Relaxed structures: amorphous Bi25Ta20Nb19Te36 oxide

A learned potential made each cell by melting and quenching, and DFT then relaxed it at 0 K.

A cell of the glass, with its volume free (Bi8Nb6O66Ta6Te12), relaxed in r2SCAN+rVV10:
98
Lattice="11.4433 0 0 0 11.4433 0 0 0 11.4433" pbc="T T T"
Ta 3.136 4.751 0.153
Ta 0.684 8.062 0.47
O 4.407 3.19 0.567
Ta 11.259 4.563 0.608
O 6.705 4.746 0.552
O 2.495 6.717 0.606
O 8.762 11.154 0.846
O 11.383 2.571 0.874
O 8.138 7.427 0.886
O 10.863 9.337 0.919
O 9.192 4.62 0.995
O 11.236 6.448 1.132
O 7.097 2.287 1.28
O 1.756 4.159 1.486
Ta 7.04 0.31 1.564
O 4.333 5.458 1.573
Te 5.747 3.705 1.828
Te 3.207 7.236 2.348
O 1.674 8.389 2.259
O 5.257 0.879 2.373
O 6.652 9.96 2.35
Bi 8.855 6.421 2.506
Bi 10.036 10.852 2.549
O 2.237 1.387 2.63
Nb 0.948 2.633 2.552
O 10.946 4.355 2.636
O 8.286 0.695 3.162
O 10.908 1.727 3.444
Bi 9.006 2.773 3.466
O 2.376 6.057 3.529
O 6.872 7.337 3.52
O 7.453 4.915 3.643
O 8.942 9.279 3.695
Te 4.248 0.813 3.943
O 4.267 2.669 4.076
Te 0.464 5.57 4.149
Te 7.039 9.16 4.054
O 1.355 3.799 4.205
O 4.705 5.282 4.248
O 5.921 0.751 4.987
Nb 6.273 5.73 4.962
O 10.282 4.649 5.053
O 10.457 11.009 5.406
Te 0.73 0.727 5.526
Bi 3.263 3.937 5.531
O 11.079 8.13 5.614
O 8.765 2.638 5.682
O 8.16 8.253 5.779
O 1.257 5.728 5.941
O 5.837 7.353 5.98
Nb 9.713 9.38 6.05
O 2.509 1.554 6.059
O 7.994 10.81 6.19
O 7.803 5.45 6.383
O 4.31 10.918 6.351
O 11.222 1.968 6.571
O 5.397 4.677 6.596
Ta 9.372 4.559 6.671
Nb 6.305 11.42 6.707
O 1.286 11.017 6.963
Te 9.103 1.468 7.194
Bi 0.515 7.227 7.322
O 7.129 1.523 7.443
Te 6.996 7.71 7.482
Nb 3.075 0.102 7.554
O 10.413 5.777 7.63
O 6.252 9.46 7.664
O 9.88 9.109 7.844
O 2.996 4.913 7.933
O 3.713 1.958 8.042
O 9.273 3.184 8.08
O 2.959 9.608 8.24
Ta 4.771 5.038 8.388
O 5.504 6.827 8.496
O 5.31 0.046 8.599
Bi 1 3.759 8.903
O 5.498 3.466 9.255
O 8.102 11.008 9.311
O 2.613 0.353 9.626
O 0.296 1.88 9.577
O 11.322 10.766 9.615
Te 3.194 8.501 9.719
Nb 6.463 10.334 9.71
Te 4.365 1.998 9.84
O 7.838 5.708 9.909
O 7.334 8.592 9.944
O 0.025 7.83 10.145
Bi 9.715 9.383 10.15
O 2.813 3.151 10.215
O 4.178 5.557 10.248
O 10.318 4.356 10.328
O 4.791 9.146 10.406
Te 0.965 0.457 10.584
O 1.26 4.992 10.668
Te 8.347 4.108 10.754
Bi 6.45 6.985 11.135
O 2.117 9.284 11.074
O 6.229 11.322 11.33

A cell of the glass, with its volume free (Bi8Nb7O69Ta7Te11), relaxed in r2SCAN+rVV10:
102
Lattice="11.5122 0 0 0 11.5122 0 0 0 11.5122" pbc="T T T"
Ta 7.185 10.846 0.01
Ta 9.025 2.993 0.112
O 6.37 9.21 0.062
Te 3.464 3.956 0.369
O 3.828 7.923 0.541
O 0.978 4.082 0.598
Ta 1.729 7.967 0.776
O 3.995 0.137 0.867
O 5.154 3.186 0.942
O 6.157 6.459 0.946
Nb 7.879 5.821 1.007
O 0.297 6.778 1.053
O 8.63 10.625 1.17
O 6.392 0.487 1.388
O 10.114 2.151 1.361
O 7.923 3.911 1.447
O 2.899 2.5 1.622
O 1.03 9.473 1.584
O 9.144 6.959 1.735
Te 0.757 1.936 1.757
O 3.46 5.152 1.849
Ta 4.835 1.529 1.964
Bi 10.135 9.171 1.996
Te 4.502 7.616 2.367
O 2.56 7.605 2.661
O 4.708 9.377 2.824
Bi 8.183 0.864 2.967
O 1.023 0.643 3.145
O 0.428 3.177 3.104
Bi 1.504 5.038 3.114
O 7.486 5.896 3.185
O 6.138 2.173 3.294
Bi 2.597 10.514 3.288
O 10.125 11.033 3.292
O 8.34 8.758 3.384
O 3.864 0.918 3.493
Bi 5.94 4.396 3.628
O 10.808 7.593 3.644
Nb 9.12 6.842 3.893
O 2.892 3.809 4.36
O 9.881 5.072 4.371
O 7.268 11.1 4.431
O 9.435 1.993 4.601
O 0.871 9.958 4.71
Te 11.092 11.306 4.898
Ta 7.676 9.388 5.118
O 7.421 3.931 5.241
Nb 9.231 3.628 5.38
O 1.299 5.582 5.389
Te 1.031 7.503 5.44
O 3.428 10.914 5.448
Te 4.638 0.834 5.477
O 5.058 5.27 5.524
O 8.624 7.583 5.536
O 6.055 8.549 5.458
O 9.849 10.015 5.666
Te 2.702 3.958 6.213
O 3.58 2.172 6.402
Te 6.358 6.161 6.581
O 1.021 3.14 6.656
O 11.167 7.435 6.711
O 2.388 7.678 6.779
O 9.93 3.805 7.123
O 7.783 9.982 7.066
Bi 4.27 8.964 7.167
O 5.273 11.505 7.216
O 10.195 1.304 7.721
O 5.077 6.927 7.672
Bi 9.946 9 7.67
O 6.757 4.802 7.959
Ta 11.358 2.852 8.185
O 8.498 7.376 8.174
O 0.898 9.566 8.183
O 7.638 1.109 8.298
Ta 6.659 10.902 8.341
O 0.988 1.409 8.785
O 5.803 9.26 8.814
Te 1.589 7.851 8.933
O 3.033 11.037 8.961
O 3.413 8.261 9.142
Nb 9.237 0.837 9.306
Te 6.006 3.638 9.321
O 0.352 4.343 9.325
Te 9.086 5.98 9.275
Nb 1.1 11.139 9.474
O 10.668 11.084 9.698
O 8.13 10.59 9.762
O 10.09 2.54 9.904
O 10.667 6.844 9.885
O 5.729 0.078 10.133
O 3.749 2.154 10.217
O 4.996 4.935 10.169
O 7.55 3.831 10.345
Bi 5.455 7.57 10.368
Nb 3.799 0.395 10.484
O 1.33 8.934 10.579
O 1.907 6.387 10.722
O 7.923 6.619 10.653
O 8.229 1.292 11.048
Nb 0.294 5.39 11.004
O 1.798 0.108 11.091
O 9.828 4.812 11.419

A cell of the glass, with its volume free (Bi8Nb6O66Ta6Te12), relaxed in r2SCAN+rVV10:
98
Lattice="11.454 0 0 0 11.454 0 0 0 11.454" pbc="T T T"
O 1.964 8.309 0.018
O 1.019 10.868 0.155
O 3.074 3.474 0.298
Te 3.456 0.156 0.571
Nb 9.055 8.238 0.738
Bi 5.359 3.246 0.821
O 4.304 7.823 0.954
O 5.077 0.808 1.245
O 10.774 8.897 1.152
Ta 9.019 2.293 1.287
Nb 1.163 9.497 1.424
O 0.219 5.675 1.64
Te 5.869 7.068 1.632
O 7.894 9.233 1.614
O 5.322 5.305 1.725
Te 2.039 6.216 1.719
O 10.856 1.658 1.751
O 7.228 2.641 1.801
O 2.994 10.36 1.918
Te 0.879 2.761 2.147
O 9.243 6.862 2.247
O 9.477 3.931 2.267
O 8.654 0.75 2.556
O 1.752 7.86 2.586
O 1.948 1.51 3
Nb 10.145 5.483 3.013
O 0.541 10.224 3.126
O 2.339 5.342 3.38
O 5.299 7.507 3.378
Bi 9.698 10.569 3.385
Bi 6.533 1.038 3.462
O 5.193 2.967 3.779
O 0.113 3.57 3.754
O 11.401 6.414 4.299
Bi 4.368 9.571 4.39
O 6.423 10.272 4.432
O 10.964 0.694 4.496
O 9.024 5.366 4.624
O 4.315 0.572 4.727
Te 1.241 11.351 4.746
O 8.226 7.956 4.753
Te 3.909 2.387 5.001
Nb 1.61 5.978 5.147
O 7.504 1.859 5.255
Bi 5.527 6.279 5.292
O 8.7 10.782 5.305
O 3.432 6.43 5.53
Bi 11.279 2.778 5.735
O 5.678 8.381 5.798
Te 9.342 6.852 5.876
O 1.446 1.473 6.024
Ta 7.355 9.387 5.977
O 1.3 4.456 6.115
O 0.463 10.193 6.115
O 3.02 9.556 6.217
O 1.185 7.336 6.538
Te 8.374 0.889 6.609
O 4.881 2.452 6.683
O 7.635 6.378 6.74
O 9.19 8.753 6.767
O 6.958 11.122 6.998
Ta 1.57 9.053 7.302
O 5.174 6.636 7.608
O 6.325 4.443 7.834
Te 3.476 0.301 7.914
O 7.193 8.87 8.065
O 4.688 10.136 8.138
O 7.44 1.961 8.198
Bi 3.07 5.881 8.326
O 9.302 10.926 8.44
Ta 5.561 2.819 8.538
Te 6.792 6.171 8.46
O 0.014 9.111 8.61
Nb 9.608 9.149 8.645
O 2.09 10.622 8.595
O 9.568 6.981 8.735
O 10.225 2.178 8.772
O 2.692 8.082 8.759
O 2.185 1.593 8.947
O 3.897 3.686 9.038
O 8.685 4.554 9.022
O 4.758 1.084 9.147
Te 6.198 10.023 9.255
O 1.437 4.83 9.569
Bi 0.348 0.498 9.734
Nb 8.708 2.548 9.664
O 5.601 8.405 10.037
Ta 2.207 3.254 10.137
Te 9.845 5.639 10.075
O 3.919 6.346 10.243
O 6.416 3.099 10.261
Ta 3.625 8.201 10.517
O 8.947 9.063 10.455
O 0.748 2.281 10.903
O 4.048 10.231 10.853
O 8.733 1.254 11.071
O 9.302 3.625 11.235
O 8.585 6.483 11.214

A cell of the glass, with its volume free (Bi9Nb6O70Ta7Te12), relaxed in r2SCAN+rVV10:
104
Lattice="11.8893 0 0 0 11.8893 0 0 0 11.8893" pbc="T T T"
O 7.111 2.224 0.004
O 11.493 7.29 0.037
Bi 8.515 11.876 0.037
Bi 4.418 6.878 0.296
O 4.732 0.894 0.407
Bi 8.445 7.459 0.377
O 2.289 8.26 0.49
Nb 0.616 8.852 0.546
O 6.574 6.531 0.631
Te 11.44 5.454 0.827
O 11.724 1.232 0.933
O 3.251 5.2 0.905
O 9.435 10.133 0.974
O 6.777 11.245 1.072
O 9.585 5.702 1.171
O 2.243 2.712 1.297
O 1.358 10.748 1.514
Ta 1.799 0.744 1.63
O 9.055 1.162 1.774
Ta 5.388 0.026 2.129
O 11.073 3.548 2.14
O 11.57 8.927 2.217
O 4.769 3.355 2.258
Te 3.017 4.059 2.345
O 3.467 0.305 2.419
O 0.394 5.913 2.399
O 4.249 7.637 2.398
Nb 10.687 1.431 2.548
O 8.732 7.976 2.614
Nb 9.523 9.639 2.814
O 0.891 1.091 3.225
O 5.231 10.287 3.156
O 10.733 11.474 3.193
O 6.107 1.257 3.303
O 7.76 3.482 3.618
Te 7.9 5.38 3.647
Bi 0.62 10.289 3.664
O 8.146 10.542 3.668
Nb 4.503 8.632 3.864
Ta 5.8 3.122 3.951
Te 11.43 4.135 4.011
O 5.914 5.105 4.077
O 9.97 5.32 4.126
O 10.529 2.433 4.236
O 10.622 9.223 4.48
O 3.044 9.512 4.692
O 4.016 3.21 4.783
O 6.115 8.358 4.872
O 3.828 6.968 5.077
Te 1.925 6.804 5.403
Bi 6.981 10.36 5.412
O 7.928 5.896 5.489
Bi 9.787 7.522 5.577
O 1.512 11.618 5.749
O 6.146 2.652 5.839
Te 0.104 0.882 6.249
O 11.338 4.042 6.17
Bi 5.782 6.354 6.265
O 11.757 6.999 6.252
O 8.618 9.368 6.394
Te 4.442 2.551 6.708
O 4.752 11.458 6.702
O 1.971 5.53 6.804
O 1.951 8.145 6.765
Bi 2.869 10.278 6.806
O 1.174 2.078 7.181
O 4.511 4.318 7.452
O 6.446 8.385 7.539
O 11.366 11.57 7.567
Nb 0.272 3.93 7.811
O 4.279 7.012 7.933
O 7.255 10.901 7.962
O 5.628 1.686 8.142
Nb 0.564 7.245 8.119
O 9.155 7.426 8.081
Ta 8.339 9.142 8.337
Ta 5.607 11.669 8.42
O 6.742 6.026 8.548
O 11.539 5.659 8.581
O 11.788 8.864 8.607
Ta 3.3 5.4 8.736
Te 8.474 5.37 8.713
O 11.016 2.974 8.82
O 1.963 4.022 8.898
O 4.718 9.867 8.999
O 1.625 11.1 8.996
O 2.019 6.828 9.24
Te 5.502 8.051 9.165
O 9.625 10.133 9.338
Ta 11.438 10.765 9.343
O 3.93 0.419 9.567
O 7.692 3.747 9.741
O 7.29 8.743 9.905
O 6.461 0.318 10.215
O 11.016 0.468 10.223
O 4.244 5.411 10.266
O 8.923 5.84 10.498
Te 2.765 11.164 10.511
Te 5.515 1.818 10.868
Bi 11.793 2.318 10.87
O 0.315 10.01 10.969
O 1.947 0.71 11.404
O 9.777 2.954 11.455
Te 8.2 3.926 11.573

A cell of the glass, with its volume free (Bi8Nb6O66Ta6Te12), relaxed in r2SCAN+rVV10:
98
Lattice="11.5586 0 0 0 11.5586 0 0 0 11.5586" pbc="T T T"
O 3.333 10.404 0.132
O 2.215 7.763 0.264
O 5.865 3.284 0.703
O 0.501 9.703 0.654
O 8.325 2.475 0.756
O 10.612 3.873 0.844
O 6.985 7.842 0.843
O 11.075 1.064 0.908
Nb 6.43 1.455 0.968
O 7.615 11.389 1.066
Te 5.126 7.932 1.212
Nb 9.008 7.781 1.305
O 4.693 0.892 1.458
Bi 7.397 4.844 1.601
O 10.914 7.408 1.551
Nb 1.09 8.196 1.89
Ta 3.607 10.931 1.949
O 2.061 0.573 2.024
O 5.179 9.636 2.023
O 2.001 6.622 2.488
O 8.894 9.325 2.519
Te 0.155 0.195 2.577
O 2.39 9.511 2.624
O 8.573 6.546 2.716
O 5.738 5.772 2.765
Nb 8.188 11.055 2.839
O 6.891 1.189 3
O 9.682 0.467 3.16
Bi 2.807 2.728 3.258
O 0.914 4.235 3.266
O 7.756 3.744 3.375
O 0.4 1.854 3.454
O 5.063 3.197 3.587
Te 10.779 3.566 3.847
O 0.433 8.301 3.829
O 3.999 11.353 3.878
Ta 6.76 2.509 4.395
O 3.164 4.651 4.411
Nb 5.016 5.131 4.353
Bi 1.348 6.041 4.414
O 10.696 5.492 4.498
O 7.459 10.705 4.587
Te 9.181 7.074 4.814
O 0.7 11.174 4.779
O 7.389 8.017 5.044
Bi 1.805 9.431 4.981
O 2.809 1.839 5.232
O 4.734 6.616 5.435
O 5.537 1.411 5.605
O 8.201 2.105 5.573
O 11.383 3.127 5.594
O 6.151 4.185 5.626
O 8.295 5.613 5.608
Te 4.052 0.337 5.673
O 5.276 9.846 5.964
Te 7.116 9.614 6.083
Bi 0.461 1.163 6.422
O 10.021 0.279 6.59
O 9.871 7.57 6.645
O 0.924 8.665 6.864
Te 3.942 7.588 7.127
Ta 7.337 4.932 7.181
O 7.175 0.274 7.293
Ta 8.804 1.464 7.342
O 3.009 6.001 7.469
Bi 3.23 3.847 7.714
O 8.219 3.426 7.755
O 5.672 7.407 7.841
O 10.567 2.335 7.956
Te 10.889 4.275 7.994
Ta 11.105 8.077 7.969
O 2.657 1.51 8.089
O 5.664 4.559 8.165
O 1.146 3.94 8.334
O 7.978 6.141 8.399
O 4.833 0.024 8.731
O 11.284 6.394 8.827
O 10.068 9.405 8.802
O 3.268 8.147 8.963
Ta 6.8 11.551 9.162
O 8.478 0.983 9.251
O 7.102 9.805 9.414
O 2.222 10.705 9.384
Te 3.286 0.678 9.632
Bi 6.806 7.514 9.744
O 3.892 3.621 9.844
O 10.297 4.18 9.802
O 0.645 8.701 9.846
Te 5.753 3.919 10.063
Nb 2.682 8.98 10.469
Te 10.94 10.01 10.575
O 6.199 1.049 10.71
O 5.835 5.647 10.766
O 4.782 8.414 10.975
Bi 11.068 5.711 11.108
O 9.555 9.05 11.393
Te 10.01 2.345 11.47
O 9.067 6.368 11.475

A cell of the glass, with its volume free (Bi7Nb6O65Ta7Te11), relaxed in r2SCAN+rVV10:
96
Lattice="11.5011 0 0 0 11.5011 0 0 0 11.5011" pbc="T T T"
Bi 0.731 8.273 0.229
O 4.642 9.042 0.196
Ta 9.498 10.657 0.216
Te 3.051 0.967 0.284
O 10.194 3.505 0.263
Ta 4.93 4.184 0.361
O 3.631 2.823 0.532
O 2.635 7.177 0.515
O 9.892 8.752 0.57
O 2.436 10.315 0.75
O 5.138 6.195 0.92
O 7.307 8.06 0.934
Nb 11.126 2.059 1.101
Te 1.548 5.103 1.239
O 0.067 6.339 1.198
O 11.128 11.367 1.188
O 4.5 0.391 1.34
O 1.777 1.195 1.697
O 8.417 10.83 1.727
O 0.623 3.54 1.891
Nb 4.35 9.934 1.937
Bi 8.967 7.314 2.077
O 5.416 4.077 2.187
Nb 1.274 10.683 2.333
O 9.762 2.081 2.567
O 0.398 9.097 2.578
O 4.653 8.187 2.748
Te 4.862 6.32 2.824
O 5.95 10.404 2.849
O 3.005 10.286 3.192
O 6.702 6.344 3.33
O 8.768 8.889 3.52
Ta 7.715 10.522 3.517
O 7.321 1.042 3.696
O 0.654 0.015 3.913
Bi 5.363 2.533 3.948
O 2.302 5.539 3.972
O 7.374 3.522 4.176
Te 8.846 2.041 4.262
O 9.362 11.413 4.324
O 3.065 2.898 4.65
O 5.022 4.727 4.838
O 8.988 5.533 4.778
Bi 10.851 10.041 4.956
Nb 7.183 5.439 5.092
Te 3.095 4.64 5.356
O 7.232 9.97 5.367
Te 1.169 1.528 5.474
O 2.517 0.133 5.829
O 7.038 7.143 5.956
O 10.765 3.238 6.09
Bi 10.66 5.93 6.123
O 5.485 2.152 6.164
O 11.4 0.27 6.288
O 9.659 7.81 6.387
Ta 7.965 8.721 6.57
O 6.956 4.592 6.785
O 8.291 2.263 6.972
O 1.544 6.786 7.023
O 9.383 10.287 7.126
O 1.679 2.232 7.175
O 0.392 9.402 7.499
Nb 9.777 3.056 7.625
Te 6.026 3.166 7.632
O 3.061 9.573 7.565
Te 3.161 11.408 7.642
O 4.47 4.255 7.732
O 9.652 5.07 7.765
Ta 10.844 10.882 8.128
Nb 1.694 8.132 8.178
O 7.214 9.039 8.207
O 10.628 1.357 8.462
O 1.482 0.068 8.688
O 0.105 3.692 8.835
Bi 2.708 4.783 8.931
Te 7.054 11.147 9.046
Ta 1.014 2.065 9.109
O 3.277 7.611 9.301
O 5.261 10.966 9.284
O 2.747 2.704 9.467
O 8.846 3.431 9.593
O 0.593 7.567 9.591
O 10.527 10.416 9.908
O 7.067 1.347 10.119
O 6.027 7.081 10.138
Bi 10.43 5.072 10.259
O 3.963 5.293 10.557
Te 7.756 7.623 10.64
O 7.874 10.342 10.609
O 6.301 3.708 10.799
O 0.609 1.758 10.937
O 1.242 4.763 10.921
Ta 4.227 7.39 10.911
Te 8.117 2.558 11.134
O 9.511 1.136 11.341
O 8.542 6.02 11.319
